Relaxed structures from a DFT study of interstitial H in amorphous In-Ga-Zn oxide (In:Ga:Zn = 3:1:1)

They can include metastable forms and reference structures, such as a clean host or a free molecule. Learned potentials proposed many of the starting structures, and made any amorphous part.

A periodic cell (Ga14HIn42O98Zn14, charge -1), relaxed in HSE06:
169
Lattice="13.0672 0 0 0 13.0672 0 0 0 13.0672" pbc="T T T"
O 3.704 5.356 0.102
Ga 5.504 1.981 0.193
Ga 12.654 3.741 0.35
Ga 0.051 8.566 0.4
O 0.161 10.348 0.387
O 6.627 9.389 0.483
O 1.318 2.996 0.672
O 6.951 2.933 0.815
O 12.04 1.935 0.914
O 6.706 6.55 0.876
In 2.567 7.123 1.052
In 4.689 9.532 1.214
O 9.351 1.293 1.255
In 8.096 8.129 1.27
O 2.505 0.128 1.392
In 9.742 11.302 1.393
Zn 4.316 12.433 1.389
O 5.646 0.707 1.479
O 9.189 4.459 1.49
In 2.93 3.924 1.57
O 12.073 4.842 1.649
In 0.349 12.112 1.629
In 7.169 4.77 1.678
O 0.545 7.786 1.939
O 9.722 9.322 1.913
O 11.314 12.432 2.036
In 7.546 0.977 2.169
Ga 10.973 1.181 2.197
O 2.222 5.625 2.433
O 7.986 11.932 2.357
O 3.488 8.372 2.456
O 4.984 11.031 2.752
Ga 9.965 5.341 2.881
In 0.207 5.873 2.988
O 8.768 6.891 2.993
O 3.66 2.745 3.066
Ga 6.807 10.748 3.126
O 7.227 8.976 3.217
O 0.467 0.605 3.254
In 2.499 1.047 3.32
O 0.638 10.871 3.285
Zn 0.325 9.044 3.435
O 6.485 4.862 3.55
O 10.986 1.957 3.833
O 11.332 6.136 3.852
In 9.43 8.924 4.013
O 7.585 1.607 4.08
H 11.521 7.556 4.184
In 6.934 6.838 4.299
O 9.382 4.412 4.442
In 12.943 2.351 4.49
O 0.406 4.38 4.495
O 1.064 7.503 4.495
In 3.113 7.853 4.474
O 11.623 8.513 4.502
Zn 0.186 12.143 4.621
O 3.693 0.142 4.719
Zn 4.171 2.963 4.876
O 4.958 7.098 4.9
In 4.37 11.324 4.887
O 6.521 11.264 4.932
In 7.474 3.616 4.96
Zn 7.213 0.083 5.181
O 1.765 1.937 5.242
O 3.203 9.736 5.336
O 11.671 12.812 5.508
In 11.064 4.962 5.587
In 10.259 11.115 5.624
O 8.027 8.06 5.704
In 10.229 1.438 5.824
O 5.76 2.754 5.912
O 9.021 12.829 5.899
Zn 12.858 7.966 6.008
O 3.399 4.221 6.098
O 6.906 5.494 6.111
O 11.685 3.036 6.162
In 1.429 5.074 6.164
Zn 7.145 9.737 6.229
O 1.075 11.931 6.397
In 4.758 5.892 6.587
O 12.605 6.077 6.61
O 2.685 6.721 6.623
In 2.438 0.569 6.652
O 8.326 2.599 6.75
O 6.587 0.14 7.079
In 2.31 10.305 7.125
O 3.614 11.923 7.149
O 9.874 5.585 7.295
O 8.672 10.409 7.263
Ga 6.555 1.976 7.351
In 7.896 6.734 7.438
O 0.723 8.987 7.402
O 5.729 10.075 7.472
O 11.3 10.926 7.487
In 12.428 12.652 7.557
Zn 8.329 12.289 7.66
O 10.971 1.115 7.877
Zn 8.912 4.035 7.876
Zn 5.368 11.926 7.914
O 0.739 1.163 8.032
O 3.642 1.81 7.962
Zn 12.353 2.587 7.961
Ga 3.328 3.631 7.959
O 1.542 4.093 8.102
O 5.684 7.244 8.144
O 11.106 8.273 8.071
Zn 1.839 7.423 8.217
O 4.709 4.759 8.378
Ga 9.581 9.306 8.416
In 11.628 6.249 8.464
O 3.154 8.874 8.677
Ga 5.032 8.901 8.653
In 12.416 9.773 8.798
O 8.486 7.943 8.996
O 7.476 5.278 9.137
O 6.319 2.15 9.169
O 12.012 4.044 9.25
O 0.484 6.671 9.415
O 8.589 12.866 9.421
Zn 9.874 1.293 9.461
O 9.423 3.174 9.496
O 0.238 11.754 9.489
Ga 5.543 5.949 9.595
O 5.221 12.536 9.73
Zn 1.148 0.469 9.799
In 4.283 1.472 9.91
O 10.006 10.192 9.99
In 0.904 3.863 10.127
O 3.033 3.34 10.358
In 7.39 3.503 10.441
O 10.739 6.117 10.412
O 5.153 9.619 10.407
Ga 10.56 4.214 10.58
O 3.945 6.513 10.579
In 7.012 0.231 10.734
In 8.563 6.601 10.707
O 12.53 9.275 10.794
O 10.685 0.177 10.851
O 2.784 0.277 10.931
O 6.559 7.254 10.892
Ga 9.507 11.774 10.866
O 0.533 1.927 11.011
In 3.05 8.365 10.979
O 2.36 10.293 11.02
In 4.028 11.483 11.073
O 5.662 4.591 11.221
In 12.8 6.719 11.345
O 7.708 11.421 11.433
In 6.964 9.443 11.505
In 0.5 11.022 11.492
O 5.425 1.189 11.647
O 8.116 1.858 11.553
O 8.778 4.68 11.613
Ga 3.901 4.209 11.694
In 10.601 9.172 11.786
O 0.269 4.795 11.889
In 11.916 1.146 12.076
O 11.065 3.212 12.057
O 8.747 8.255 12.114
In 5.341 6.58 12.412
O 1.393 7.692 12.374
O 10.271 11.082 12.503
O 0.401 12.839 12.648
In 2.002 1.31 12.682
O 11.649 7.702 12.799
O 4.022 8.136 12.868
O 3.851 2.758 13.023
In 9.139 2.982 13.032
O 4.361 11.179 13.041
